Relaxed structures: R-3 ZnPtF6(01-12) on P41212 SiO2(101)

3 cells of ZnPtF6(01-12) on 2 of SiO2(101), with [2-1-10] along [010]; the film is strained by +4.7% and +1.4% in the plane and −1.1% along its normal. The learned potential PET-MAD placed the film on the substrate, for up to three pairs of terminations. DFT then relaxed up to 6 Å on each side of the interface, with the rest of the substrate held and the rest of the film rigid, and the same atoms of each slab alone.

The interface (90 F, 80 O, 15 Pt, 40 Si and 15 Zn atoms), relaxed in r2SCAN+rVV10:
240
Lattice="4.9536 0 0 0 16.9154 0 0 0 51.2" pbc="T T F"
O 3.907 5.023 6.574
O 3.907 13.48 6.574
O 3.921 7.579 7.728
O 3.921 16.037 7.728
Si 4.208 5.911 7.79
Si 4.208 14.369 7.79
O 0.823 5.942 8.33
O 0.823 14.4 8.33
O 2.117 0.856 8.54
O 4.556 1.629 8.54
O 2.117 9.314 8.54
O 4.556 10.087 8.54
Si 1.109 2.041 8.647
Si 1.109 10.499 8.647
Si 3.637 0.254 8.775
Si 3.637 8.712 8.775
O 1.571 3.469 8.992
O 1.571 11.927 8.992
O 3.326 5.465 9.151
O 3.326 13.923 9.151
Si 1.78 5.123 9.284
Si 1.78 13.581 9.284
O 3.789 8.297 10.318
O 3.789 16.755 10.318
O 1.321 5.317 10.809
O 1.321 13.775 10.809
Si 3.987 0.318 11.856
O 3.653 1.9 11.858
Si 3.987 8.776 11.856
O 3.653 10.358 11.858
O 0.569 0.077 12.287
Si 0.964 4.868 12.298
O 0.569 8.535 12.287
Si 0.964 13.326 12.298
O 4.385 4.381 12.391
O 4.385 12.838 12.391
O 1.908 3.646 12.764
O 1.908 12.104 12.764
Si 3.441 3.158 12.857
O 3.046 7.95 12.868
Si 3.441 11.616 12.857
O 3.046 16.408 12.868
O 1.174 6.131 13.277
Si 1.513 7.708 13.302
O 1.174 14.589 13.277
Si 1.513 16.166 13.302
O 3.779 2.687 14.362
O 3.779 11.144 14.362
O 1.302 8.242 14.808
O 1.302 16.699 14.808
Si 3.989 3.22 15.868
O 3.651 4.797 15.893
Si 3.989 11.678 15.868
O 3.651 13.255 15.893
O 0.569 2.978 16.302
Si 0.964 7.77 16.313
O 0.569 11.436 16.302
Si 0.964 16.227 16.313
O 4.385 7.282 16.406
O 4.385 15.74 16.406
O 1.908 6.547 16.779
O 1.908 15.005 16.779
O 3.046 2.393 16.883
Si 3.441 6.06 16.872
O 3.046 10.851 16.883
Si 3.441 14.517 16.872
O 1.174 0.575 17.292
Si 1.513 2.152 17.317
O 1.174 9.033 17.292
Si 1.513 10.61 17.317
O 3.779 5.588 18.377
O 3.779 14.046 18.377
O 1.302 2.685 18.823
O 1.302 11.143 18.823
Si 3.989 6.121 19.884
O 3.651 7.698 19.908
Si 3.989 14.579 19.884
O 3.651 16.156 19.908
Si 0.964 2.213 20.328
O 0.569 5.88 20.317
Si 0.964 10.671 20.328
O 0.569 14.337 20.317
O 4.385 1.726 20.421
O 4.385 10.183 20.421
O 1.908 0.991 20.794
O 1.908 9.449 20.794
Si 3.441 0.503 20.887
O 3.046 5.295 20.898
Si 3.441 8.961 20.887
O 3.046 13.752 20.898
O 1.194 3.468 21.292
Si 1.504 5.051 21.343
O 1.18 11.938 21.304
Si 1.498 13.518 21.346
O 3.996 0.013 22.322
O 3.852 8.505 22.357
O 1.172 5.532 22.833
O 1.126 14.043 22.844
Si 4.212 0.282 23.905
Si 4.152 8.707 23.929
O 3.738 1.799 24.151
O 0.754 8.501 24.226
Si 0.889 4.94 24.324
O 3.819 10.284 24.257
Si 0.963 13.43 24.338
O 0.771 0.036 24.449
O 1.94 12.145 24.369
O 1.85 3.648 24.529
O 4.354 4.333 24.483
O 3.278 16.082 24.607
O 3.194 7.708 24.721
O 4.439 12.853 24.692
Si 3.333 3.174 24.901
Si 3.377 11.664 24.852
O 1.082 6.176 25.309
Si 1.676 7.693 25.335
O 1.339 14.553 25.446
Si 1.849 16.125 25.36
F 3.274 2.756 26.425
F 3.011 11.421 26.447
F 2.939 5.403 26.72
O 1.694 8.456 26.71
O 2.062 16.832 26.788
F 4.252 15.042 27.72
F 4.671 0.925 27.804
F 4.944 3.999 27.806
F 0.142 12.239 27.785
F 4.825 6.707 27.955
F 4.437 9.532 28.027
Zn 1.149 8.202 28.441
Pt 3.539 11.176 28.439
Pt 3.242 16.621 28.355
Zn 0.925 2.503 28.53
Pt 3.62 5.307 28.478
Zn 0.818 13.915 28.511
F 2.591 12.895 28.756
F 2.319 1.257 29.038
F 2.371 3.863 28.954
F 2.015 10.148 29.02
F 1.813 15.476 29.023
F 2.403 6.675 29.099
F 4.183 16.437 30.105
F 4.203 10.986 30.24
F 0.136 2.36 30.322
F 4.368 5.19 30.311
F 0.299 8.074 30.254
F 0.133 13.631 30.317
F 2.533 3.192 31.532
F 2.551 8.838 31.494
F 1.856 11.754 31.518
F 2.528 14.482 31.501
F 1.838 0.45 31.558
F 1.849 6.088 31.585
Zn 3.482 4.968 32.038
Pt 1 7.778 32.048
Zn 3.491 16.259 32.005
Pt 0.985 2.141 32.064
Zn 3.467 10.587 32.061
Pt 0.987 13.419 32.06
F 4.385 1.107 32.61
F 0.123 3.805 32.579
F 4.385 6.745 32.61
F 0.123 9.444 32.579
F 4.385 12.384 32.61
F 0.123 15.082 32.579
F 1.794 1.9 33.807
F 2.665 4.68 33.837
F 1.794 7.539 33.807
F 2.665 10.318 33.837
F 1.794 13.177 33.807
F 2.665 15.957 33.837
F 0.092 5.487 35.045
F 0.092 11.125 35.045
F 0.092 16.764 35.045
F 4.337 2.788 35.071
F 4.337 8.426 35.071
F 4.337 14.064 35.071
Zn 0.993 1.639 35.607
Pt 3.473 4.459 35.604
Zn 0.993 7.278 35.607
Pt 3.473 10.097 35.604
Zn 0.993 12.916 35.607
Pt 3.473 15.736 35.604
F 2.6 0.486 36.144
F 2.6 6.125 36.144
F 2.6 11.763 36.144
F 1.908 3.426 36.174
F 1.908 9.065 36.174
F 1.908 14.703 36.174
F 0.188 1.361 37.402
F 4.271 4.22 37.371
F 0.188 6.999 37.402
F 4.271 9.858 37.371
F 0.188 12.638 37.402
F 4.271 15.497 37.371
F 2.569 2.167 38.609
F 1.86 5.107 38.635
F 2.569 7.806 38.609
F 1.86 10.745 38.635
F 2.569 13.444 38.609
F 1.86 16.384 38.635
Pt 1.001 1.137 39.156
Zn 3.461 3.948 39.188
Pt 1.001 6.776 39.156
Zn 3.461 9.587 39.188
Pt 1.001 12.414 39.156
Zn 3.461 15.225 39.188
F 4.419 0.072 39.739
F 0.137 2.81 39.699
F 4.419 5.71 39.739
F 0.137 8.448 39.699
F 4.419 11.349 39.739
F 0.137 14.086 39.699
F 1.837 0.904 40.901
F 1.837 6.543 40.901
F 1.837 12.181 40.901
F 2.715 3.713 41.009
F 2.715 9.351 41.009
F 2.715 14.99 41.009
F 4.381 1.839 42.368
F 0.011 4.66 42.382
F 4.381 7.478 42.368
F 0.011 10.298 42.382
F 4.381 13.116 42.368
F 0.011 15.936 42.382
Zn 1.046 0.702 42.676
Zn 1.046 6.341 42.676
Zn 1.046 11.979 42.676
Pt 3.452 3.503 42.857
Pt 3.452 9.142 42.857
Pt 3.452 14.78 42.857
F 1.939 2.356 43.355
F 2.506 5.152 43.362
F 1.939 7.995 43.355
F 2.506 10.791 43.362
F 1.939 13.633 43.355
F 2.506 16.429 43.362
F 4.145 3.322 44.603
F 4.145 8.961 44.603
F 4.145 14.599 44.603

The strained slab of R-3 ZnPtF6(01-12) alone (90 F, 15 Pt and 15 Zn atoms), relaxed in r2SCAN+rVV10:
120
Lattice="4.9536 0 0 0 16.9154 0 0 0 32" pbc="T T F"
F 2.802 5.589 7.011
F 2.802 11.227 7.01
F 2.801 16.865 7.01
F 0.046 0.907 8.273
F 4.429 3.756 8.253
F 0.047 6.545 8.272
F 4.43 9.395 8.253
F 0.046 12.184 8.272
F 4.43 15.034 8.253
Pt 3.486 5.402 8.761
Pt 3.485 11.04 8.76
Pt 3.485 16.679 8.76
Zn 0.936 2.566 8.934
Zn 0.936 8.205 8.933
Zn 0.935 13.843 8.933
F 2.556 1.431 9.233
F 1.967 4.248 9.217
F 2.555 7.068 9.234
F 1.966 9.887 9.216
F 2.555 12.707 9.233
F 1.965 15.526 9.216
F 4.215 5.184 10.608
F 4.214 10.822 10.608
F 4.214 16.461 10.608
F 0.149 2.362 10.711
F 0.149 8 10.711
F 0.148 13.639 10.711
F 1.844 0.462 11.909
F 2.507 3.197 11.873
F 1.844 6.101 11.909
F 2.507 8.836 11.873
F 1.843 11.739 11.909
F 2.507 14.474 11.873
Zn 3.469 4.955 12.416
Zn 3.469 10.594 12.416
Zn 3.469 16.232 12.416
Pt 0.978 2.128 12.452
Pt 0.978 7.767 12.452
Pt 0.978 13.405 12.452
F 4.377 1.093 13.003
F 0.115 3.791 12.973
F 4.377 6.731 13.003
F 0.115 9.43 12.973
F 4.377 12.37 13.003
F 0.115 15.068 12.973
F 1.787 1.887 14.2
F 2.657 4.666 14.231
F 1.787 7.525 14.2
F 2.657 10.304 14.231
F 1.787 13.164 14.2
F 2.657 15.943 14.231
F 0.085 5.473 15.439
F 0.085 11.111 15.439
F 0.085 16.75 15.439
F 4.329 2.774 15.464
F 4.329 8.412 15.464
F 4.329 14.05 15.464
Zn 0.986 1.625 16
Pt 3.465 4.445 15.997
Zn 0.986 7.264 16
Pt 3.465 10.084 15.997
Zn 0.986 12.902 16
Pt 3.465 15.722 15.997
F 2.592 0.472 16.537
F 2.592 6.111 16.537
F 2.592 11.749 16.537
F 1.901 3.412 16.568
F 1.901 9.051 16.568
F 1.901 14.689 16.568
F 0.18 1.347 17.795
F 4.263 4.206 17.765
F 0.18 6.985 17.795
F 4.263 9.844 17.765
F 0.18 12.624 17.795
F 4.263 15.483 17.765
F 2.562 2.154 19.003
F 1.852 5.093 19.028
F 2.562 7.792 19.003
F 1.852 10.732 19.028
F 2.562 13.431 19.003
F 1.852 16.37 19.028
Pt 0.993 1.123 19.549
Pt 0.993 6.762 19.549
Pt 0.993 12.4 19.549
Zn 3.453 3.934 19.582
Zn 3.453 9.573 19.582
Zn 3.453 15.211 19.582
F 4.412 0.058 20.133
F 0.13 2.796 20.092
F 4.412 5.696 20.133
F 0.13 8.434 20.092
F 4.412 11.335 20.133
F 0.13 14.073 20.092
F 1.829 0.89 21.294
F 1.829 6.529 21.294
F 1.829 12.167 21.294
F 2.708 3.699 21.403
F 2.708 9.338 21.403
F 2.708 14.976 21.403
F 4.373 1.825 22.761
F 0.003 4.646 22.776
F 4.373 7.464 22.761
F 0.003 10.284 22.776
F 4.373 13.102 22.761
F 0.003 15.922 22.776
Zn 1.039 0.688 23.07
Zn 1.039 6.327 23.07
Zn 1.039 11.965 23.07
Pt 3.445 3.489 23.25
Pt 3.445 9.128 23.25
Pt 3.445 14.766 23.25
F 1.932 2.342 23.748
F 1.932 7.981 23.748
F 1.932 13.619 23.748
F 2.499 5.138 23.756
F 2.499 10.777 23.756
F 2.499 16.415 23.756
F 4.137 3.308 24.996
F 4.137 8.947 24.996
F 4.137 14.585 24.996
